Relaxed structures from a DFT study of perovskite SrTiO3 with 1 In for Ti and 1 interstitial H in 8 formula units; lowest arrangement found, stress-free

They can include metastable forms, forms that only their symmetry keeps from distorting, and reference structures, such as a clean host or a free molecule. Many lattices were held, and may come from another functional. Learned potentials proposed many of the starting structures, and made any amorphous part.

A crystal, started in the perovskite structure (1 H, 1 In, 24 O, 8 Sr and 7 Ti atoms), loosely relaxed in PBEsol with the lattice free:
41
Lattice="7.9502 -0.0067 -0.0137 -0.0067 7.7909 0.0192 -0.0135 0.0193 7.867" pbc="T T T"
O 2.001 1.489 0.015
O 6.032 2.035 0.02
Sr 7.85 3.938 0.012
O 5.917 5.725 0.027
Sr 7.817 7.749 0.027
Sr 4.049 7.758 0.018
O 2.132 6.152 0.117
O 2.027 3.795 1.625
O 4.021 1.9 1.923
Ti 5.888 1.939 1.924
Ti 1.911 1.981 1.859
O 0.026 5.823 1.898
O 6.003 7.774 1.894
O 0.053 1.927 1.971
Ti 5.922 5.808 1.953
Ti 1.926 5.933 1.994
O 6.003 3.87 2.083
O 4.043 5.822 2.056
O 2.008 7.78 2.362
O 1.944 5.398 3.81
O 5.972 1.846 3.938
O 2.034 2.238 3.9
Sr 3.994 3.889 3.906
Sr 7.896 3.864 3.902
O 6.076 5.929 3.927
Sr 4.155 7.691 3.89
Sr 7.842 7.771 3.948
H 2.114 1.254 4.118
O 2.184 0.187 5.353
O 6.167 3.89 5.811
O 4.1 5.696 5.809
O 0.032 1.798 5.929
Ti 5.862 1.941 5.885
Ti 5.983 5.804 5.876
In 1.996 5.901 5.874
O 5.826 0.028 5.996
O 4.024 2.133 5.979
O 7.861 6.055 5.993
Ti 1.871 1.964 6.084
O 1.859 3.79 6.27
Sr 3.954 3.978 7.851

A crystal, started in the perovskite structure (1 H, 1 In, 24 O, 8 Sr and 7 Ti atoms), relaxed in PBEsol with the lattice free:
41
Lattice="8.0391 -0.0011 -0.0005 -0.001 7.7475 -0.0106 -0.0005 -0.0106 7.8131" pbc="T T T"
O 1.93 5.492 0.09
O 1.966 0.116 1.503
Ti 2.072 1.921 1.819
O 5.956 3.885 1.794
Ti 6.087 1.945 1.91
O 3.925 1.996 1.932
O 7.951 1.98 1.899
Ti 2.066 5.77 1.939
O 3.948 5.824 1.94
Ti 6.073 5.793 1.921
O 7.936 5.836 1.943
O 5.951 0.022 2.045
O 1.941 3.924 2.365
O 1.945 6.513 3.744
H 1.951 0.399 3.823
O 1.93 1.421 3.867
O 5.973 2.051 3.875
Sr 4.069 3.843 3.885
Sr 7.948 3.841 3.883
O 5.963 5.707 3.858
Sr 4.216 7.713 3.869
Sr 7.761 7.697 3.892
O 1.917 3.76 5.341
O 5.949 0.02 5.725
O 3.947 1.978 5.838
In 1.963 5.835 5.781
O 4.072 5.799 5.82
O 7.874 5.829 5.806
Ti 6.086 1.932 5.867
O 7.934 1.942 5.871
Ti 2.09 1.965 5.922
Ti 5.978 5.779 5.855
O 5.976 3.863 5.97
O 1.954 0.15 6.283
O 5.931 1.812 7.8
O 1.974 2.408 7.799
Sr 4.071 3.908 7.798
Sr 7.987 3.91 7.787
O 5.97 5.931 7.8
Sr 4.055 7.715 7.777
Sr 7.995 7.712 7.78

A crystal, started in the perovskite structure (1 H, 1 In, 24 O, 8 Sr and 7 Ti atoms), relaxed in r2SCAN+rVV10 with the lattice free:
41
Lattice="8.0386 -0.0011 -0.001 -0.0011 7.7634 -0.0094 -0.001 -0.0094 7.8339" pbc="T T T"
O 1.935 5.52 0.089
O 1.963 0.115 1.528
Ti 2.068 1.931 1.817
O 5.957 3.891 1.827
Ti 6.084 1.947 1.916
O 3.924 1.994 1.933
O 7.95 1.978 1.907
Ti 2.061 5.785 1.948
O 3.95 5.835 1.944
Ti 6.067 5.804 1.927
O 7.933 5.845 1.945
O 5.952 0.02 2.026
O 1.941 3.923 2.351
H 1.954 0.472 3.838
O 1.944 6.47 3.758
O 1.931 1.461 3.877
O 5.972 2.031 3.885
Sr 4.066 3.854 3.896
Sr 7.952 3.854 3.895
O 5.966 5.741 3.869
Sr 4.209 7.724 3.884
Sr 7.774 7.709 3.901
O 1.929 3.769 5.375
O 5.961 0.019 5.764
In 1.963 5.844 5.803
O 4.071 5.822 5.837
O 7.876 5.829 5.826
Ti 6.083 1.937 5.881
Ti 2.084 1.971 5.946
O 3.945 1.969 5.858
O 7.934 1.955 5.883
Ti 5.979 5.791 5.869
O 5.966 3.871 5.957
O 1.942 0.149 6.268
O 5.938 1.843 7.82
O 1.971 2.399 7.819
Sr 4.07 3.921 7.818
Sr 7.98 3.923 7.808
O 5.971 5.915 7.821
Sr 4.052 7.729 7.797
Sr 7.989 7.726 7.801

A crystal, started in the perovskite structure (1 H, 1 In, 24 O, 8 Sr and 7 Ti atoms), relaxed in LDA with the lattice free:
41
Lattice="7.9383 0.0005 -0.0004 0.0005 7.6743 -0.0107 -0.0004 -0.0107 7.7386" pbc="T T T"
O 1.919 5.424 0.085
O 1.94 0.103 1.483
Ti 2.021 1.909 1.812
O 5.888 3.849 1.766
Ti 5.988 1.933 1.89
O 3.892 1.973 1.914
O 7.868 1.963 1.89
Ti 2.016 5.729 1.915
Ti 5.977 5.746 1.902
O 3.913 5.774 1.925
O 7.856 5.781 1.928
O 5.885 0.022 2.035
O 1.925 3.882 2.349
O 1.928 6.474 3.712
H 1.931 0.349 3.785
O 1.917 1.387 3.831
O 5.9 2.041 3.841
Sr 4.013 3.812 3.845
Sr 7.842 3.812 3.842
O 5.896 5.643 3.824
Sr 4.165 7.653 3.835
Sr 7.664 7.641 3.851
O 1.907 3.727 5.273
O 5.885 0.019 5.666
In 1.939 5.779 5.725
O 7.784 5.768 5.75
Ti 5.991 1.923 5.808
O 7.853 1.93 5.806
O 3.911 1.953 5.783
O 4.021 5.748 5.761
Ti 5.905 5.733 5.797
Ti 2.038 1.943 5.855
O 5.903 3.827 5.931
O 1.93 0.143 6.236
O 5.87 1.782 7.726
O 1.947 2.385 7.726
Sr 4.007 3.872 7.723
Sr 7.877 3.875 7.715
O 5.901 5.888 7.728
Sr 7.883 7.65 7.706
Sr 3.996 7.651 7.703
